Relaxed structures from a DFT study of Mo on Si's site in SiC (F-43m)

They can include metastable forms and reference structures, such as a clean host or a free molecule. Learned potentials proposed many of the starting structures, and made any amorphous part.

A periodic cell (C128MoSi127, charge +2), relaxed in HSE06:
256
Lattice="-8.6976 8.6976 8.6976 8.6976 -8.6976 8.6976 8.6976 8.6976 -8.6976" pbc="T T T"
C 7.608 7.613 -7.609
Si 8.687 6.533 -6.508
Si 6.519 8.701 -6.52
C 7.608 5.436 -5.434
C 5.435 7.611 -5.436
Si 4.347 4.35 -4.348
Si 8.696 4.35 -4.345
Si 6.521 6.524 -4.345
Si 4.349 8.689 -4.349
C 3.261 3.262 -3.262
C 7.61 3.262 -3.262
C 11.959 3.262 -3.262
C 5.435 5.436 -3.261
C 9.785 5.436 -3.262
C 3.261 7.61 -3.262
C 7.611 7.61 -3.262
C 5.441 9.78 -3.264
C 3.294 11.927 -3.294
Si 4.349 2.179 -2.176
Si 8.699 2.176 -2.176
Si 13.045 2.176 -2.174
Si 2.174 4.349 -2.175
Si 6.523 4.349 -2.175
Si 10.872 4.349 -2.175
Si 4.349 6.519 -2.174
Si 8.699 6.522 -2.174
Si 2.174 8.683 -2.175
Si 6.532 8.689 -2.17
Mo 2.174 13.047 -2.175
Si 4.389 10.832 -2.144
C 3.261 1.088 -1.088
C 7.611 1.088 -1.087
C 11.958 1.088 -1.088
C 1.087 3.262 -1.088
C 5.435 3.262 -1.088
C 9.785 3.262 -1.087
C 3.261 5.436 -1.088
C 7.611 5.436 -1.088
C 1.087 7.61 -1.087
C 5.437 7.608 -1.087
C 3.264 9.778 -1.085
C 1.054 11.927 -1.055
Si -0.01 0.015 0.01
Si 4.349 0.009 0
Si 13.042 0.003 0
Si 2.173 2.179 0.001
Si 6.521 2.175 -0.004
Si 10.87 2.174 -0.004
Si 0.001 4.35 -0.002
Si 4.347 4.348 -0.002
Si 8.696 4.348 -0.004
Si 2.175 6.519 0.001
Si 6.525 6.52 0
Si -0.001 8.689 0
Si 4.358 8.683 0.01
Si 2.205 10.832 0.04
Si -0.041 13.078 0.04
C 3.264 -1.082 1.092
C 7.61 -1.088 1.086
C 1.087 1.09 1.089
C 5.435 1.087 1.086
C 9.784 1.086 1.085
C 14.132 1.088 1.087
C -1.087 3.262 1.086
C 3.261 3.262 1.086
C 7.608 3.262 1.085
C 11.959 3.262 1.086
C 1.087 5.436 1.087
C 5.435 5.436 1.086
C 9.784 5.436 1.086
C -1.087 7.611 1.086
C 3.261 7.608 1.089
C 7.611 7.61 1.087
C 1.084 9.78 1.092
C 5.438 9.783 1.089
C -1.093 11.957 1.092
C 3.264 11.957 1.094
C 1.084 14.137 1.094
Si 4.349 -2.174 2.183
Si 13.042 -2.174 2.176
Si 2.169 0.009 2.183
Si 6.519 -0.003 2.171
Si 10.867 -0.009 2.165
Si -0.001 2.178 2.176
Si 4.345 2.175 2.172
Si 8.687 2.165 2.159
Si 13.046 2.174 2.165
Si 2.174 4.349 2.174
Si 6.514 4.344 2.165
Si 10.872 4.349 2.16
Si -2.166 4.354 2.165
Si 0.003 6.524 2.172
Si 4.348 6.52 2.176
Si 8.697 6.524 2.165
Si -2.172 8.701 2.171
Si 2.179 8.689 2.183
Si 6.526 8.694 2.178
Si -0.001 10.872 2.183
Si 4.358 10.862 2.189
Si 2.174 13.047 2.189
Si -2.184 13.052 2.183
C 3.261 -3.261 3.262
C 7.611 -3.261 3.262
C 11.958 -3.262 3.262
C 1.087 -1.085 3.264
C 5.435 -1.088 3.261
C 9.784 -1.089 3.259
C -1.088 1.088 3.262
C 3.261 1.089 3.262
C 7.608 1.085 3.259
C 11.961 1.083 3.256
C -3.257 3.259 3.257
C 1.087 3.262 3.262
C 5.433 3.262 3.259
C 9.782 3.259 3.254
C -1.085 5.436 3.26
C 3.261 5.436 3.262
C 7.605 5.439 3.256
C -3.26 7.613 3.259
C 1.086 7.61 3.262
C 5.436 7.61 3.262
C -1.087 9.786 3.261
C 3.261 9.783 3.264
C -3.263 11.959 3.262
C 1.087 11.96 3.262
Si 8.699 -4.349 4.35
Si 6.521 -2.178 4.348
Si 10.871 -2.178 4.348
Si 4.345 -0.002 4.348
Si 8.687 -0.015 4.338
Si 10.841 2.135 4.308
Si -2.166 2.174 4.348
Si 2.173 2.176 4.35
Si 6.508 2.165 4.338
Si 4.344 4.348 4.348
Si 8.657 4.318 4.308
Si -4.309 4.38 4.309
Si 0.004 4.35 4.348
Si -2.16 6.533 4.339
Si 2.175 6.522 4.35
Si 6.514 6.524 4.348
Si -4.339 8.713 4.339
Si 0.003 8.7 4.349
Si -2.173 10.876 4.349
Si 4.349 -4.35 4.353
Si 2.173 -2.173 4.353
Si -0.001 0.003 4.352
Si 4.348 8.696 4.352
Si 2.175 10.872 4.353
C 7.61 -5.436 5.436
C 5.435 -3.262 5.436
C 9.785 -3.261 5.436
C 3.261 -1.087 5.436
C 7.608 -1.089 5.436
C 1.087 1.088 5.436
C 5.433 1.086 5.436
C 9.782 1.08 5.433
C -1.087 3.262 5.436
C 3.261 3.262 5.436
C 7.603 3.259 5.433
C -3.255 5.439 5.433
C 1.087 5.436 5.436
C 5.435 5.436 5.436
C 9.751 5.469 5.403
C -5.434 7.618 5.433
C -1.085 7.613 5.436
C 3.261 7.61 5.436
C 7.605 7.616 5.433
C -3.26 9.787 5.436
C 1.087 9.786 5.436
C 5.434 9.786 5.436
Si 8.696 -6.519 6.524
Si 6.523 -4.349 6.523
Si 4.347 -2.176 6.522
Si 8.696 -2.178 6.522
Si 2.174 0 6.523
Si 6.514 -0.009 6.518
Si 8.657 2.134 6.492
Si 0.004 2.174 6.524
Si 4.344 2.174 6.522
Si -2.16 4.349 6.523
Si 2.174 4.349 6.523
Si 6.508 4.349 6.523
Si 0.004 6.524 6.522
Si 4.344 6.524 6.524
Si -4.309 6.563 6.492
Si -6.524 8.712 6.523
Si -2.166 8.707 6.518
Si 2.174 8.698 6.523
Si 6.514 8.707 6.528
Si 8.657 6.564 6.554
C 7.608 -7.608 7.61
C 5.435 -5.435 7.61
C 3.261 -3.262 7.61
C 7.61 -3.262 7.61
C 1.087 -1.087 7.61
C 5.434 -1.088 7.611
C -1.085 1.086 7.61
C 3.261 1.088 7.61
C 7.605 1.082 7.613
C -3.255 3.259 7.613
C 1.087 3.262 7.61
C 5.435 3.262 7.61
C -1.087 5.436 7.61
C 3.261 5.436 7.61
C 7.603 5.439 7.613
C -5.404 5.469 7.643
C -7.614 7.618 7.613
C -3.257 7.616 7.613
C 1.087 7.61 7.61
C 5.433 7.613 7.61
Si 6.521 -6.519 8.698
Si 4.349 -4.348 8.693
Si 2.175 -2.173 8.693
Si 6.525 -2.174 8.694
Si 0.003 -0.002 8.698
Si 4.348 0.002 8.694
Si -2.16 2.165 8.707
Si 2.175 2.176 8.696
Si 6.514 2.174 8.698
Si -4.309 4.318 8.738
Si 0.004 4.348 8.698
Si 4.344 4.35 8.698
Si -2.166 6.524 8.698
Si 2.173 6.522 8.696
Si 6.508 6.533 8.707
Si -6.555 6.564 8.738
Si -0.001 8.696 8.694
C 5.437 -3.261 9.782
C 3.261 -1.085 9.782
C 1.087 1.088 9.784
C 5.436 1.088 9.784
C -1.085 3.262 9.786
C 3.261 3.262 9.784
C -3.257 5.439 9.79
C 1.087 5.436 9.784
C 5.433 5.436 9.786
C 3.261 7.61 9.784
Si 4.358 -2.164 10.857
Si 2.179 0.009 10.863
Si 0.003 2.175 10.874
Si 4.348 2.178 10.87
Si -2.166 4.344 10.881
Si 2.174 4.349 10.872
Si -0.001 6.52 10.87
C 3.264 -3.259 11.952
C 1.084 -1.082 11.954
C -1.087 1.087 11.96
C 3.261 1.09 11.957
C -3.26 3.262 11.961
C 1.087 3.262 11.959
Si 2.205 -2.134 13.006
Si -0.001 0.009 13.046
Si -2.173 2.175 13.05
Si 2.175 2.179 13.045
C 1.087 1.088 14.133

A periodic cell (C128MoSi127, charge +1, net moment 1 μB), relaxed in HSE06:
256
Lattice="-8.6976 8.6976 8.6976 8.6976 -8.6976 8.6976 8.6976 8.6976 -8.6976" pbc="T T T"
Si 8.709 6.501 -6.501
C 7.605 5.432 -5.432
Si 4.349 4.35 -4.35
Si 8.699 4.344 -4.345
Si 6.518 6.524 -4.344
C 3.263 3.262 -3.262
C 7.611 3.262 -3.262
C 11.955 3.263 -3.263
C 5.435 5.436 -3.261
C 9.784 5.436 -3.262
C 3.256 7.61 -3.257
C 7.609 7.611 -3.263
C 5.434 9.784 -3.261
C 3.262 11.959 -3.262
Si 4.362 2.181 -2.181
Si 8.698 2.174 -2.174
Si 13.035 2.176 -2.176
Si 10.87 4.349 -2.173
Si 2.179 4.356 -2.18
Si 6.526 4.351 -2.175
Si 4.349 6.525 -2.174
Si 8.698 6.524 -2.174
Si 2.171 8.698 -2.171
Si 6.522 8.698 -2.173
Si 4.349 10.871 -2.172
Si 2.179 13.041 -2.174
C 3.273 1.092 -1.092
C 7.611 1.087 -1.087
C 11.956 1.088 -1.088
C 16.229 1.133 -1.132
C 1.088 3.264 -1.089
C 5.441 3.265 -1.088
C 9.784 3.262 -1.087
C 14.115 3.275 -1.089
C 3.263 5.437 -1.087
C 7.611 5.438 -1.088
C 1.086 7.61 -1.086
C 5.436 7.611 -1.088
C 3.261 9.785 -1.087
C 1.088 11.961 -1.087
Mo 0 0 0
Si 4.359 0 0
Si 8.697 0 0
Si 13.035 0 0
Si 2.213 2.209 -0.016
Si 6.527 2.176 -0.001
Si 10.868 2.176 0.001
Si 15.182 2.209 0.016
Si 0 4.354 0
Si 4.361 4.359 -0.003
Si 8.697 4.35 0
Si 13.033 4.359 0.003
Si 2.175 6.525 -0.001
Si 6.526 6.527 -0.001
Si 0 8.698 0
Si 4.349 8.698 0
Si 2.175 10.871 0
Si 0 13.041 0
C 3.273 -1.092 1.092
C 7.611 -1.087 1.087
C 11.956 -1.088 1.087
C 16.229 -1.133 1.132
C 1.166 1.133 1.132
C 5.439 1.088 1.087
C 9.784 1.087 1.087
C 14.121 1.092 1.092
C -1.088 3.264 1.089
C 3.279 3.275 1.089
C 7.611 3.262 1.087
C 11.954 3.265 1.088
C 1.088 5.435 1.086
C 5.441 5.441 1.087
C 9.783 5.438 1.088
C -1.087 7.61 1.085
C 3.261 7.61 1.086
C 7.611 7.612 1.088
C 1.086 9.786 1.085
C 5.436 9.784 1.087
C 3.263 11.958 1.087
C 1.088 14.132 1.089
Si 4.362 -2.181 2.181
Si 8.698 -2.174 2.174
Si 13.035 -2.177 2.176
Si 2.213 -0.016 2.209
Si 6.527 -0.001 2.176
Si 10.868 0.001 2.176
Si 15.182 0.016 2.209
Si -0.012 2.197 2.197
Si 4.359 2.176 2.176
Si 8.697 2.174 2.174
Si 13.033 2.181 2.181
Si 6.525 4.349 2.173
Si -2.18 4.356 2.18
Si 2.179 4.354 2.173
Si 10.868 4.351 2.175
Si -0.001 6.524 2.173
Si 4.349 6.524 2.172
Si 8.697 6.524 2.173
Si -2.172 8.698 2.171
Si 2.171 8.697 2.171
Si 6.522 8.697 2.173
Si 0 10.871 2.173
Si 4.349 10.87 2.174
Si 2.179 13.039 2.18
C 3.263 -3.262 3.262
C 7.611 -3.262 3.262
C 11.955 -3.263 3.263
C 1.088 -1.089 3.263
C 5.441 -1.088 3.265
C 9.784 -1.087 3.262
C 14.116 -1.089 3.274
C -1.088 1.088 3.263
C 3.279 1.089 3.274
C 7.611 1.087 3.262
C 11.954 1.088 3.265
C -3.264 3.262 3.262
C 1.092 3.266 3.265
C 5.439 3.263 3.263
C 9.784 3.262 3.262
C -1.087 5.436 3.261
C 3.262 5.437 3.261
C 7.611 5.436 3.262
C -3.256 7.61 3.257
C 1.086 7.61 3.259
C 5.434 7.611 3.261
C -1.086 9.785 3.259
C 3.256 9.785 3.257
C 7.609 9.784 3.263
C -3.263 11.959 3.261
C 1.086 11.959 3.261
Si 8.699 -4.344 4.344
Si 10.87 -2.173 4.349
Si 6.525 2.173 4.349
Si 4.348 4.347 4.347
Si 8.696 4.344 4.344
Si -2.173 6.524 4.348
Si 2.171 6.523 4.346
Si 6.518 6.518 4.342
Si -4.337 8.7 4.339
Si 0 8.698 4.347
Si 4.336 8.695 4.339
Si -2.171 10.873 4.346
Si 2.172 10.871 4.348
Si 6.518 10.871 4.343
Si 4.349 -4.35 4.35
Si 2.179 -2.18 4.356
Si 6.526 -2.175 4.351
Si 0 0 4.354
Si 4.361 -0.003 4.359
Si 8.697 0 4.35
Si 13.034 0.003 4.359
Si -2.18 2.18 4.356
Si 2.179 2.174 4.354
Si 10.868 2.175 4.351
Si -4.35 4.35 4.35
Si -0.002 4.353 4.353
C 7.605 -5.432 5.432
C 5.435 -3.261 5.436
C 9.784 -3.262 5.436
C 3.263 -1.087 5.437
C 7.611 -1.088 5.438
C 1.088 1.087 5.434
C 5.441 1.087 5.441
C 9.783 1.088 5.438
C -1.086 3.261 5.436
C 3.262 3.262 5.437
C 7.611 3.261 5.436
C -3.258 5.434 5.434
C 1.086 5.436 5.436
C 5.434 5.435 5.435
C 9.79 5.432 5.432
C -5.419 7.608 5.423
C -1.086 7.61 5.435
C 3.256 7.609 5.433
C 7.609 7.609 5.434
C -3.257 9.786 5.433
C 1.086 9.785 5.435
C 5.418 9.787 5.423
Si 8.709 -6.501 6.501
Si 6.518 -4.343 6.524
Si 4.348 -2.174 6.525
Si 8.698 -2.173 6.524
Si 2.175 -0.001 6.524
Si 6.526 -0.001 6.526
Si -0.001 2.173 6.524
Si 4.349 2.172 6.524
Si 8.697 2.173 6.524
Si -2.173 4.348 6.524
Si 2.171 4.346 6.522
Si 6.518 4.341 6.518
Si -4.338 6.521 6.521
Si -0.001 6.523 6.523
Si 4.335 6.516 6.516
Si 8.686 6.501 6.501
Si -6.485 8.714 6.489
Si -2.171 8.698 6.522
Si 2.17 8.697 6.522
Si 6.484 8.681 6.489
C 3.256 -3.257 7.61
C 7.609 -3.263 7.611
C 1.086 -1.086 7.61
C 5.436 -1.087 7.611
C -1.086 1.085 7.61
C 3.261 1.086 7.61
C 7.611 1.088 7.612
C -3.256 3.257 7.61
C 1.086 3.259 7.61
C 5.434 3.261 7.611
C -5.418 5.423 7.608
C -1.086 5.435 7.61
C 3.256 5.433 7.609
C 7.609 5.434 7.609
C -7.532 7.565 7.565
C -3.259 7.61 7.61
C 1.086 7.61 7.61
C 5.424 7.606 7.606
Si 2.171 -2.171 8.698
Si 6.522 -2.173 8.698
Si 0 0 8.698
Si 4.348 0 8.698
Si -2.172 2.171 8.698
Si 2.171 2.171 8.697
Si 6.522 2.173 8.697
Si -4.336 4.339 8.7
Si 0 4.347 8.698
Si 4.336 4.339 8.695
Si -6.484 6.488 8.714
Si -2.171 6.522 8.698
Si 2.17 6.522 8.697
Si 6.484 6.488 8.681
C 5.434 -3.261 9.785
C 3.261 -1.087 9.785
C 1.086 1.085 9.786
C 5.436 1.087 9.784
C -1.086 3.259 9.785
C 3.256 3.257 9.785
C 7.609 3.263 9.784
C -3.257 5.433 9.786
C 1.086 5.435 9.785
C 5.418 5.423 9.787
Si 4.349 -2.172 10.871
Si 2.175 0 10.871
Si 0 2.173 10.871
Si 4.348 2.174 10.87
Si -2.171 4.346 10.873
Si 2.172 4.348 10.871
Si 6.518 4.343 10.871
C 3.262 -3.262 11.959
C 1.088 -1.087 11.961
C 3.263 1.087 11.959
C -3.263 3.261 11.959
C 1.086 3.261 11.959
Si 2.179 -2.174 13.041
Si 0 0 13.041
Si 2.179 2.18 13.039
C 1.088 1.088 14.132

A periodic cell (C128MoSi127, net moment 2 μB), relaxed in HSE06:
256
Lattice="-8.6976 8.6976 8.6976 8.6976 -8.6976 8.6976 8.6976 8.6976 -8.6976" pbc="T T T"
C 7.528 7.528 -7.528
Si 8.696 6.497 -6.498
Si 6.497 8.696 -6.498
C 7.606 5.416 -5.416
C 5.416 7.606 -5.416
Si 4.348 4.348 -4.348
Si 8.697 4.339 -4.339
Si 6.519 6.519 -4.343
Si 4.339 8.698 -4.339
C 3.261 3.261 -3.262
C 7.61 3.255 -3.255
C 11.955 3.264 -3.264
C 5.433 5.434 -3.258
C 9.784 5.435 -3.26
C 3.255 7.61 -3.255
C 7.61 7.61 -3.262
C 5.435 9.784 -3.26
C 3.264 11.955 -3.264
Si 4.352 2.176 -2.176
Si 8.697 2.171 -2.171
Si 13.04 2.178 -2.178
Si 6.524 4.348 -2.173
Si 10.87 4.35 -2.173
Si 2.176 4.352 -2.176
Si 4.347 6.524 -2.173
Si 8.697 6.523 -2.175
Si 2.171 8.698 -2.171
Si 6.523 8.697 -2.175
Si 4.35 10.871 -2.173
Si 2.178 13.04 -2.178
C 3.264 1.089 -1.089
C 7.61 1.086 -1.086
C 11.959 1.088 -1.088
C 1.089 3.265 -1.089
C 5.437 3.263 -1.087
C 9.785 3.261 -1.086
C 3.262 5.438 -1.087
C 7.611 5.437 -1.087
C 1.085 7.61 -1.086
C 5.436 7.611 -1.087
C 3.261 9.785 -1.086
C 1.087 11.96 -1.088
Mo 0 0 0
Si 4.349 0 0
Si 8.697 0 0
Si 13.046 0 0
Si 2.2 2.2 0.002
Si 6.523 2.174 0
Si 10.872 2.174 0
Si 0 4.349 0
Si 8.697 4.349 0
Si 4.358 4.359 0
Si 2.174 6.523 0
Si 6.526 6.526 0
Si 0 8.698 0
Si 4.348 8.698 0
Si 2.174 10.872 0
Si 0 13.046 0
C 3.264 -1.089 1.089
C 7.61 -1.086 1.086
C 11.959 -1.088 1.088
C 5.435 1.088 1.088
C 9.785 1.086 1.086
C 14.13 1.089 1.089
C -1.089 3.265 1.089
C 3.281 3.281 1.091
C 7.61 3.261 1.086
C 11.957 3.263 1.087
C 1.087 5.435 1.088
C 5.442 5.442 1.087
C 9.784 5.437 1.087
C -1.086 7.61 1.086
C 3.261 7.61 1.086
C 7.612 7.612 1.088
C 1.085 9.785 1.086
C 5.436 9.784 1.087
C -1.088 11.96 1.088
C 3.262 11.958 1.087
C 1.089 14.131 1.089
C 1.169 1.169 1.169
Si 4.352 -2.176 2.176
Si 8.697 -2.171 2.171
Si 13.04 -2.178 2.178
Si 2.2 0.002 2.2
Si 6.523 0 2.174
Si 10.872 0 2.174
Si 0.001 2.2 2.2
Si 4.354 2.178 2.178
Si 8.697 2.171 2.171
Si 13.043 2.176 2.176
Si 6.524 4.35 2.173
Si 10.871 4.348 2.173
Si -2.176 4.352 2.176
Si 2.178 4.355 2.178
Si 0 6.523 2.174
Si 4.35 6.525 2.173
Si 8.697 6.523 2.175
Si -2.171 8.698 2.171
Si 2.171 8.697 2.171
Si 6.523 8.698 2.175
Si 0 10.872 2.174
Si 4.347 10.871 2.173
Si -2.178 13.041 2.178
Si 2.176 13.043 2.176
C 3.261 -3.262 3.262
C 7.61 -3.255 3.255
C 11.955 -3.264 3.264
C 1.089 -1.089 3.265
C 5.437 -1.087 3.263
C 9.785 -1.087 3.261
C -1.089 1.089 3.265
C 3.281 1.091 3.281
C 7.61 1.086 3.261
C 11.957 1.087 3.263
C -3.262 3.261 3.262
C 1.091 3.281 3.281
C 5.439 3.264 3.264
C 9.784 3.255 3.255
C -1.087 5.438 3.263
C 3.264 5.44 3.264
C 7.611 5.435 3.26
C -3.256 7.61 3.255
C 1.086 7.61 3.261
C 5.435 7.611 3.26
C -1.087 9.785 3.261
C 3.255 9.785 3.255
C -3.264 11.955 3.264
C 1.086 11.958 3.263
Si 4.348 -4.348 4.348
Si 8.697 -4.339 4.339
Si 6.524 -2.173 4.348
Si 10.87 -2.174 4.35
Si 0 0 4.349
Si 8.697 0 4.349
Si 6.524 2.173 4.35
Si 10.871 2.173 4.348
Si -4.348 4.348 4.348
Si 4.349 4.35 4.35
Si 8.697 4.339 4.339
Si -2.173 6.524 4.348
Si 2.173 6.525 4.35
Si 6.521 6.521 4.345
Si -4.339 8.698 4.339
Si 0 8.698 4.349
Si 4.339 8.698 4.339
Si -2.174 10.871 4.35
Si 2.173 10.871 4.348
Si 2.176 -2.176 4.352
Si 4.358 0 4.359
Si -2.176 2.176 4.352
Si 2.178 2.178 4.355
Si 0 4.359 4.359
C 7.606 -5.416 5.416
C 5.433 -3.258 5.434
C 9.784 -3.26 5.435
C 3.262 -1.087 5.438
C 7.611 -1.087 5.437
C 1.087 1.088 5.436
C 5.442 1.087 5.442
C 9.784 1.087 5.437
C -1.087 3.263 5.438
C 3.264 3.264 5.44
C 7.611 3.26 5.435
C -3.258 5.434 5.434
C 1.087 5.442 5.442
C 5.436 5.436 5.436
C 9.788 5.416 5.416
C -5.417 7.606 5.416
C -1.088 7.611 5.437
C 3.26 7.611 5.435
C 7.608 7.609 5.433
C -3.26 9.784 5.435
C 1.087 9.784 5.437
C 5.416 9.789 5.416
Si 8.696 -6.498 6.498
Si 6.519 -4.343 6.52
Si 4.347 -2.173 6.524
Si 8.697 -2.175 6.523
Si 2.174 0 6.523
Si 6.526 0 6.526
Si 0 2.174 6.523
Si 4.35 2.173 6.525
Si 8.697 2.174 6.523
Si -2.173 4.348 6.524
Si 2.173 4.35 6.525
Si 6.521 4.345 6.522
Si -4.343 6.52 6.52
Si 0 6.526 6.526
Si 4.345 6.521 6.522
Si 8.699 6.497 6.498
Si -6.498 8.696 6.498
Si -2.175 8.697 6.523
Si 2.174 8.698 6.523
Si 6.497 8.699 6.498
C 7.528 -7.528 7.528
C -7.529 7.528 7.528
C 5.416 -5.416 7.607
C 3.255 -3.255 7.611
C 7.61 -3.262 7.61
C 1.085 -1.086 7.61
C 5.436 -1.087 7.611
C -1.086 1.086 7.61
C 3.261 1.086 7.61
C 7.612 1.088 7.612
C -3.256 3.255 7.611
C 1.086 3.261 7.61
C 5.435 3.26 7.611
C -5.417 5.416 7.607
C -1.088 5.437 7.611
C 3.26 5.435 7.611
C 7.608 5.433 7.609
C -3.262 7.61 7.61
C 1.087 7.612 7.612
C 5.433 7.609 7.609
Si 6.497 -6.498 8.696
Si 4.339 -4.339 8.698
Si 2.171 -2.171 8.698
Si 6.523 -2.175 8.698
Si 0 0 8.698
Si 4.348 0 8.698
Si -2.171 2.171 8.698
Si 2.171 2.171 8.698
Si 6.523 2.174 8.698
Si -4.339 4.339 8.698
Si 0 4.349 8.698
Si 4.339 4.339 8.698
Si -6.498 6.497 8.696
Si -2.175 6.523 8.698
Si 2.174 6.523 8.698
Si 6.497 6.497 8.699
C 5.435 -3.26 9.784
C 3.261 -1.087 9.785
C 1.085 1.086 9.785
C 5.436 1.087 9.784
C -1.087 3.261 9.785
C 3.255 3.255 9.785
C -3.26 5.435 9.784
C 1.087 5.437 9.784
C 5.416 5.416 9.789
Si 4.35 -2.174 10.871
Si 2.174 0 10.872
Si 0 2.174 10.872
Si 4.347 2.173 10.871
Si -2.174 4.35 10.871
Si 2.173 4.348 10.871
C 3.264 -3.264 11.955
C 1.087 -1.088 11.96
C -1.088 1.088 11.96
C 3.262 1.087 11.958
C -3.264 3.264 11.955
C 1.086 3.263 11.958
Si 2.178 -2.178 13.041
Si 0 0 13.046
Si -2.178 2.178 13.041
Si 2.176 2.176 13.043
C 1.089 1.089 14.131
